Relaxed structures: amorphous Si57Sr24Al19 oxide

A learned potential made each cell by melting and quenching, and DFT then relaxed it at 0 K.

A cell of the glass, with its volume free (Al8O65Si22Sr9), relaxed in r2SCAN+rVV10:
104
Lattice="11.4324 0 0 0 11.4324 0 0 0 11.4324" pbc="T T T"
Si 7.352 0.854 0.003
O 10.523 9.176 0.024
Al 1.651 1.494 0.162
O 8.259 2.097 0.34
O 1.162 7.636 0.341
Si 9.349 3.287 0.39
Si 11.035 7.623 0.379
O 3.762 7.092 0.463
O 8.554 4.701 0.55
Si 4.525 0.333 0.711
O 5.934 1.127 0.689
O 8.068 10.894 0.658
O 3.678 4.457 0.93
Sr 5.792 8.293 1.03
O 8.224 8.193 1.113
Si 4.052 5.915 1.565
O 10.306 3.114 1.667
O 1.186 1.644 1.893
Sr 0.309 10.573 1.947
O 5.586 6.102 2.022
O 10.6 7.413 1.956
O 4.233 0.136 2.322
Si 0.269 2.893 2.434
O 1.088 4.297 2.373
Si 9.243 8.141 2.4
Al 8.124 10.798 2.472
O 9.468 9.713 2.729
O 8.661 0.92 2.879
O 3.109 5.972 2.908
O 6.487 10.352 2.899
Sr 7.358 5.139 3.259
Si 5.42 0.024 3.522
Si 2.204 4.731 3.479
O 6.219 1.478 3.66
O 8.58 7.377 3.662
O 11.369 2.487 3.941
Si 7.816 1.585 4.087
O 3.06 3.542 4.108
O 8.415 3.083 4.317
Sr 2.395 1.111 4.375
O 0.826 10.427 4.431
O 1.496 5.495 4.764
O 4.672 11.06 4.867
Al 10.082 3.067 4.999
O 10.591 8.384 5.043
Si 9.019 8.029 5.158
O 10.413 4.76 5.308
O 6.26 6.147 5.285
O 8.046 0.72 5.393
O 8.088 9.319 5.408
Si 0.057 9.675 5.625
Si 0.396 5.191 5.907
Sr 3.968 5.304 5.872
O 8.702 6.855 6.202
Al 8.705 10.801 6.185
O 10.623 2.096 6.33
Si 7.247 6.212 6.539
O 10.401 10.561 6.46
O 1.925 1.512 6.659
Sr 5.516 9.627 6.686
O 1.008 9.049 6.847
O 0.949 3.986 6.921
O 0.407 6.455 6.919
O 3.039 7.269 6.943
Si 0.604 2.335 7.046
O 7.474 4.697 7.059
Si 1.553 7.575 7.418
O 4.595 3.695 7.55
O 7.646 10.768 7.584
O 6.653 7.246 7.71
O 8.778 2.635 8.248
Si 8.002 4.002 8.435
Sr 3.498 1.601 8.498
O 0.339 2.099 8.634
O 4.343 10.739 8.645
Si 5.128 4.245 8.947
O 1.259 7.538 9.029
O 8.941 5.122 9.142
O 5.029 5.87 9.147
Si 8.203 10.971 9.061
Al 10.099 1.938 9.151
Si 6.093 7.092 9.244
O 9.677 0.219 9.254
O 6.645 3.792 9.338
Sr 0.14 5.023 9.276
Sr 0.426 10.082 9.347
O 5.38 8.504 9.615
O 8.272 9.497 9.74
O 7.147 0.491 9.885
Si 4.285 9.723 9.876
O 4.124 3.535 10.025
O 2.876 9.053 10.174
O 2.344 5.535 10.278
O 7.156 6.838 10.43
O 10.24 3.088 10.502
Al 2.41 7.339 10.581
Al 8.609 5.885 10.675
O 10.209 6.627 10.857
O 1.721 3.127 10.955
Si 2.932 4.19 10.951
O 0.748 0.119 11.146
Al 8.795 9.4 11.346
O 3.354 1.064 11.372
O 4.827 10.339 11.356

A cell of the glass, with its volume free (Al6O60Si21Sr9), relaxed in r2SCAN+rVV10:
96
Lattice="10.9803 0 0 0 10.9803 0 0 0 10.9803" pbc="T T T"
O 7.563 4.153 0.335
Sr 9.151 10.976 0.307
O 6.869 7.367 0.41
O 7.079 1.249 0.462
Si 2.061 5.816 0.734
Al 3.607 3.296 0.948
O 5.305 3.39 1.079
O 1.188 10.886 1.125
O 9.922 3.709 1.31
O 5.524 10.413 1.329
O 3.474 8.507 1.436
O 3.161 1.742 1.558
O 3.022 4.86 1.613
Si 6.643 4.03 1.691
O 1.233 6.832 1.661
Si 6.822 7.065 1.968
Si 1.83 1.051 2.093
O 6.257 5.546 2.237
O 0.813 2.29 2.329
Al 4.731 9.276 2.328
O 9.409 1.275 2.538
Si 10.218 2.644 2.497
O 8.257 7.189 2.726
Sr 6.868 0.923 2.934
O 7.321 3.273 2.901
O 5.774 7.952 2.865
Si 0.879 7.06 3.225
O 10.612 8.08 3.306
O 8.497 9.836 3.275
O 2.005 0.304 3.536
Si 9.029 8.357 3.568
O 0.678 5.495 3.685
Sr 4.115 5.916 3.76
O 4.447 10.125 3.819
O 10.103 3.329 4.007
O 2.052 7.637 4.167
Si 3.217 10.877 4.567
O 4.856 3.777 4.72
Si 10.825 4.606 4.735
Sr 9.918 0.404 4.873
O 3.878 1.269 5.125
Sr 7.474 4.037 5.192
O 8.819 8.191 5.194
O 9.667 5.532 5.323
O 7.72 1.292 5.401
Sr 6.423 8.728 5.384
O 4.454 7.532 5.636
O 2.528 9.95 5.688
Si 4.389 2.668 5.762
Al 1.88 8.328 5.832
O 0.84 3.978 5.861
O 2.856 5.635 6.064
O 6.909 6.228 6.185
Al 9.739 7.071 6.184
O 0.285 7.892 6.411
Si 6.775 1.055 6.716
Si 2.146 4.346 6.728
O 5.994 10.649 6.727
O 5.671 2.336 6.758
O 3.212 3.16 6.786
Si 3.778 6.775 6.854
O 10.45 1.282 7.54
O 9.071 3.804 7.54
O 2.683 7.817 7.453
Si 6.424 6.345 7.7
O 2.134 0.715 7.845
O 9.451 6.506 7.839
O 4.8 6.037 7.88
O 7.612 1.412 8.068
Sr 3.939 10.279 8.114
Al 9.145 2.202 8.264
O 1.783 4.805 8.255
Si 8.831 5.136 8.427
O 6.757 7.778 8.362
Si 0.805 1.162 8.505
O 7.183 5.18 8.607
Sr 0.593 7.277 8.999
O 0.879 2.622 9.296
Sr 5.894 2.842 9.559
Si 1.814 3.872 9.618
O 0.318 0.152 9.715
O 5.024 0.621 9.856
O 9.526 4.999 9.903
O 9.179 2.423 10.028
Al 6.462 8.327 9.995
O 4.708 8.514 9.966
O 2.325 9.371 10.145
O 3.274 3.476 10.183
O 7.118 9.915 10.272
O 2.764 6.801 10.593
O 1.142 4.886 10.73
Si 0.937 10.02 10.741
Si 3.392 8.308 10.834
O 10.798 8.902 10.806
Si 6.097 0.077 10.912
Si 9.093 3.779 10.91

A cell of the glass, with its volume free (Al8O63Si21Sr9), relaxed in r2SCAN+rVV10:
101
Lattice="11.5486 0 0 0 11.5486 0 0 0 11.5486" pbc="T T T"
Al 5.303 1.968 0.034
O 9.795 4.557 0.061
O 4.075 0.747 0.19
Si 2.468 0.874 0.241
Si 11.185 3.78 0.212
O 2.219 7.787 0.231
O 4.956 3.599 0.545
Sr 10.654 11.453 0.592
Si 7.867 8.098 0.818
O 1.64 11.166 0.81
Sr 7.138 4.397 0.981
Sr 2.99 4.752 1.01
O 6.709 1.642 1.117
O 2.206 2.203 1.214
O 10.926 7.912 1.55
O 8.576 9.327 1.625
O 0.084 3.772 1.779
O 7.471 6.934 1.894
Sr 1.829 9.065 2.152
Al 1.005 2.425 2.438
Sr 10.267 5.673 2.49
Si 7.014 1.217 2.601
O 2.147 6.416 2.563
O 11.512 1.09 2.729
Al 9.891 8.849 2.743
O 8.593 0.986 2.873
O 11.033 10.123 3.012
O 8.54 4.176 3.131
O 6.074 11.533 3.176
Al 7.372 7.523 3.567
O 6.578 2.468 3.676
O 1.967 2.905 3.812
Si 0.193 11.411 3.806
O 9.128 7.729 3.888
O 6.502 8.988 3.878
Si 1.678 6.425 4.074
O 1.748 11.127 4.054
Si 7.856 3.313 4.235
O 0.118 6.098 4.319
O 6.458 6.24 4.324
Sr 3.671 0.881 4.354
Si 6.616 10.493 4.358
Al 9.165 0.642 4.522
O 1.946 7.991 4.641
O 2.583 5.321 4.93
O 8.04 10.947 4.935
O 10.758 0.254 5.036
O 8.744 2.276 5.24
Si 2.111 3.78 5.164
O 7.505 4.254 5.611
O 5.52 10.855 5.571
O 3.467 3.031 5.802
Si 6.524 5.631 5.775
O 0.841 3.709 6.102
Sr 10.25 6.808 6.093
Si 1.375 8.423 6.135
O 11.418 8.933 6.217
O 5.228 4.976 6.417
O 7.336 6.654 6.748
Al 8.571 3.255 6.756
O 2.396 9.49 6.869
Si 4.271 3.797 7.022
O 1.389 7.002 6.966
O 9.837 4.311 7.145
O 7.12 9.412 7.077
Si 6.003 10.604 7.134
Al 11.507 3.877 7.557
O 3.992 7.502 7.579
O 5.124 2.627 7.697
Al 2.766 6.274 7.739
O 6.566 0.41 7.786
Si 7.498 7.982 7.754
O 3.184 4.603 7.875
Si 3.545 9.016 7.928
O 4.709 10.123 7.941
O 7.711 2.721 8.108
O 9.048 7.881 8.155
Sr 10.695 9.869 8.413
Si 6.363 1.892 8.485
O 0.25 2.548 8.561
O 0.086 5.296 8.601
O 6.441 7.796 8.938
O 2.934 8.989 9.447
Sr 9.048 5.644 9.53
O 2.228 6.457 9.547
O 11.014 0.261 9.635
Si 0.351 1.563 9.799
Si 0.757 5.815 9.938
O 6.105 1.854 10.032
O 1.885 1.315 10.291
Si 6.096 7.211 10.407
O 11.293 6.905 10.526
Si 3.006 7.72 10.452
O 6.879 5.84 10.615
O 4.49 7.073 10.589
O 10.753 9.438 10.844
O 0.911 4.625 11.038
O 11.169 2.282 11.16
O 9.032 7.468 11.38
O 6.578 8.403 11.449
Si 10.591 8.022 11.488

A cell of the glass, with its volume free (Al6O60Si21Sr9), relaxed in r2SCAN+rVV10:
96
Lattice="11.2515 0 0 0 11.2515 0 0 0 11.2515" pbc="T T T"
O 8.43 9.679 0.275
Sr 6.417 2.669 0.41
O 2.211 10.939 0.474
Si 5.722 6.305 0.551
O 1.286 8.494 0.574
Sr 0.214 6.287 0.815
O 4.568 1.077 0.941
Sr 0.081 1.396 1.027
O 6.124 7.585 1.431
O 5.373 4.977 1.474
O 8.934 5.106 1.556
Si 9.116 9.628 1.791
O 5.461 10.024 1.85
O 10.091 10.847 2.011
O 3.044 3.764 2.204
O 10.063 8.266 2.173
Si 4.806 0.172 2.293
Si 6.283 8.779 2.523
O 7.604 2.923 2.708
O 10.259 3.172 2.749
Si 8.86 4.027 2.722
Si 4.282 4.629 2.659
O 7.799 9.348 2.709
Sr 1.552 9.904 2.863
O 5.915 1.089 3.108
O 3.487 0.021 3.155
O 0.775 1.34 3.39
O 11.14 6.21 3.402
O 3.946 5.909 3.545
Si 6.386 2.498 3.734
O 5.185 3.585 3.662
Si 10.385 7.655 3.661
Sr 2.917 2.159 3.929
O 5.689 8.275 3.909
Si 11.044 2.435 4.062
O 8.49 4.737 4.102
Al 4.327 7.355 4.448
O 8.995 7.361 4.446
O 2.873 8.313 4.448
O 0.164 8.542 4.563
O 0.8 3.645 4.686
Al 0.275 5.307 4.879
O 9.978 1.957 5.101
Si 8.731 5.923 5.147
O 6.611 2.282 5.349
Al 1.583 7.951 5.531
O 10.084 5.491 5.927
O 1.388 6.224 5.858
O 7.416 5.969 6.019
O 4.778 6.587 6.028
O 3.96 2.009 6.246
Sr 3.052 4.654 6.514
Si 5.486 2.398 6.572
Si 6.203 6.659 6.795
Sr 8.889 1.459 6.96
O 5.414 3.94 7.083
O 6.569 8.211 7.088
O 1.94 8.677 7.09
O 6.257 1.602 7.784
Sr 2.06 1.207 7.935
O 5.657 10.488 7.862
O 11.015 0.414 8.04
O 1.566 3.634 8.235
Sr 10.881 5.378 8.229
O 6.254 5.968 8.276
Si 5.799 8.942 8.288
O 9.605 3.266 8.361
O 4.302 8.372 8.474
Si 2.68 8.466 8.482
Si 5.456 4.601 8.615
O 3.903 5.163 8.782
Si 5.698 0.503 8.864
O 8.937 10.35 9.052
O 2.231 7.071 9.217
Si 10.312 11.201 9.379
O 4.229 0.74 9.461
O 2.241 9.688 9.466
O 6.708 8.922 9.644
O 5.73 3.529 9.703
Si 9.732 2.915 9.907
Al 1.54 3.538 9.98
Si 3.19 5.984 9.998
O 6.814 0.238 10.064
Si 7.739 10.075 10.142
O 9.743 1.272 10.214
O 9.891 6.046 10.288
O 2.133 1.997 10.475
O 11.234 10.439 10.472
O 11.13 3.439 10.591
O 2.115 5.036 10.738
O 8.516 3.501 10.789
O 6.952 5.861 10.91
Si 1.425 9.762 10.895
Al 3.328 0.876 10.996
O 4.332 6.607 10.959
Al 8.57 5.286 11.074

A cell of the glass, with its volume free (Al8O63Si21Sr9), relaxed in r2SCAN+rVV10:
101
Lattice="11.3194 0 0 0 11.3194 0 0 0 11.3194" pbc="T T T"
O 0.613 2.485 0.01
Si 0.462 6.899 0.061
Al 4.597 9.904 0.132
O 7.704 4.324 0.154
O 4.747 2.699 0.358
Si 5.533 1.342 0.525
O 7.171 1.663 0.454
Sr 8.101 7.663 0.495
Sr 5.11 5.036 0.734
O 0.427 5.477 0.84
Al 10.94 9.222 0.928
Al 2.058 4.85 1.006
O 1.13 8.022 1.11
Si 1.975 10.906 1.087
O 5.981 9.452 1.17
O 3.253 9.956 1.226
Sr 10.313 1.221 1.532
O 2.317 1.089 1.632
O 3.024 6.191 1.601
Si 8.116 4.554 1.775
O 0.637 10.434 1.806
O 9.484 9.216 1.911
O 5.469 0.632 2.028
O 8.877 5.939 2.009
O 9.023 3.262 2.137
O 2.394 3.651 2.162
Si 6.08 10.479 2.421
O 6.675 4.532 2.519
Al 2.263 7.491 2.485
Si 1.914 2.245 2.747
O 7.622 10.808 2.785
O 0.368 2.315 3.2
Si 9.06 10.067 3.228
Sr 7.136 2.064 3.291
Sr 10.65 4.752 3.372
O 3.508 8.119 3.538
O 9.997 11.287 3.605
O 1.028 7.178 3.738
O 5.321 10.037 3.772
O 2.703 1.904 4.137
Si 4.757 8.616 4.339
O 5.197 3.019 4.384
O 6.071 7.636 4.4
O 8.76 9.017 4.392
O 8.411 3.663 4.827
Sr 6.379 5.062 4.906
Si 3.879 2.515 5.084
Al 7.537 8.21 5.214
Sr 11.21 1.009 5.329
Si 0.798 7.197 5.336
O 8.034 1.072 5.444
O 10.635 6.482 5.483
O 8.027 6.725 5.94
O 4.181 1.214 6.031
Si 8.327 2.599 6.011
O 3.25 3.795 5.95
O 1.926 6.179 6.002
O 4.449 8.864 5.958
O 0.781 8.585 6.23
O 0.616 3.873 6.294
O 7.04 9.58 6.384
Si 2.011 4.645 6.567
Si 9.471 6.558 6.682
O 9.829 10.593 6.713
Al 8.176 11.099 6.661
O 9.716 2.446 6.833
O 7.005 2.984 6.926
Si 5.572 9.303 7.077
Al 10.742 9.234 7.28
Al 10.584 3.842 7.447
O 9.51 5.176 7.453
Si 4.143 0.736 7.563
O 9.748 7.86 7.579
O 4.912 10.602 7.731
O 7.405 0.591 8.018
O 5.707 8.099 8.146
O 2.705 0.508 8.18
Si 6.659 2.006 8.196
O 2.239 4.78 8.178
Sr 2.607 9.274 8.2
O 5.037 1.838 8.385
O 0.363 9.83 8.68
O 11.134 3.653 9.058
O 3.831 6.555 9.097
O 11.206 1.047 9.267
O 7.112 2.885 9.458
Si 2.529 5.656 9.499
Si 5.052 7.555 9.571
Si 0.208 10.908 9.892
O 1.363 6.71 9.987
Si 10.945 2.466 10.084
O 4.249 8.862 10.116
Sr 2.839 2.022 10.266
O 6.052 6.9 10.603
O 9.406 2.347 10.669
O 2.816 4.612 10.709
O 1.671 10.995 10.736
Si 7.885 2.829 10.849
O 4.936 0.208 10.853
O 10.462 10.454 10.997
O 10.435 7.74 11.149

A cell of the glass, with its volume free (Al6O62Si22Sr9), relaxed in r2SCAN+rVV10:
99
Lattice="11.1902 0 0 0 11.1902 0 0 0 11.1902" pbc="T T T"
O 7.161 1.086 0.062
O 3.843 6.479 0.111
O 6.329 7.718 0.088
O 8.242 6.103 0.188
Si 4.122 1.801 0.375
O 2.597 2.256 0.399
O 10.883 0.839 0.462
O 7.713 3.583 0.477
O 10.302 4.374 0.516
Si 4.758 7.779 0.488
Si 8.775 4.726 0.846
Si 2.395 6.235 0.934
O 8.94 10.215 1.193
O 1.789 7.678 1.341
Si 10.327 10.989 1.596
O 0.293 9.819 1.694
O 4.703 1.547 1.891
Sr 0.83 2.487 2.019
O 4.725 7.787 2.094
O 2.706 5.357 2.244
Sr 8.235 7.987 2.245
O 10.55 7.279 2.281
Si 0.57 8.325 2.25
Sr 7.364 0.689 2.423
O 8.734 5.065 2.458
O 3.923 10.243 2.478
O 6.518 9.58 2.833
O 10.056 0.657 2.988
Si 5.01 9.125 2.979
Si 4.171 0.537 3.062
O 7.108 3.167 3.457
O 2.768 1.166 3.617
Si 7.775 4.58 3.658
O 0.955 8.561 3.816
Al 2.797 5.437 3.977
O 6.767 5.868 3.993
O 5.325 0.573 4.159
O 1.532 4.167 4.254
O 4.475 8.618 4.421
Sr 10.688 6.344 4.608
O 8.828 7.939 4.645
O 4.402 5.116 4.697
Sr 5.248 2.764 4.86
O 2.141 6.759 4.852
O 8.804 4.548 4.984
Al 2.062 0.554 5.086
O 0.798 1.781 5.239
Si 1.769 8.334 5.244
Si 5.747 5.812 5.289
O 2.118 10.033 5.345
Sr 9.589 0.889 5.64
Si 1.364 3.282 5.595
Si 4.527 8.433 5.996
Si 8.678 8.434 6.134
O 2.894 3.167 6.212
O 5.377 7.075 6.219
O 7.66 2.543 6.315
O 6.584 4.835 6.337
Si 8.071 4.111 6.401
O 0.518 8.126 6.352
O 9.742 9.745 6.439
O 0.304 4.012 6.578
O 2.996 8.3 6.6
O 2.967 0.725 6.654
O 7.278 8.917 6.7
O 4.822 9.841 6.748
O 9.241 7.193 7.116
O 5.108 2.136 7.244
Al 2.782 10.153 7.207
Si 11.083 9.299 7.309
Si 3.495 2.111 7.366
O 9.146 4.297 7.588
Al 6.354 10.069 7.578
O 0.97 10.422 7.63
O 7.37 0.267 7.689
O 10.361 1.836 7.699
Al 6.795 1.883 7.731
Si 10.547 3.412 7.83
Si 9.578 7.379 8.718
O 10.432 8.795 8.735
O 2.955 2.519 8.779
O 3.209 10.322 8.888
O 7.097 2.76 9.172
O 0.121 3.702 9.216
O 5.868 9.94 9.272
O 10.409 6.254 9.436
O 6.206 5.729 9.521
O 8.159 7.741 9.458
Sr 1.097 1.148 9.647
Sr 4.075 4.632 9.629
Si 4.41 10.241 9.939
Sr 8.271 10.539 10.096
Al 0.028 5.023 10.344
Si 7.161 6.702 10.285
O 4.386 0.452 10.728
Si 6.838 2.559 10.742
O 5.209 2.925 10.992
O 1.605 5.409 10.977
O 4.102 9.064 11.003
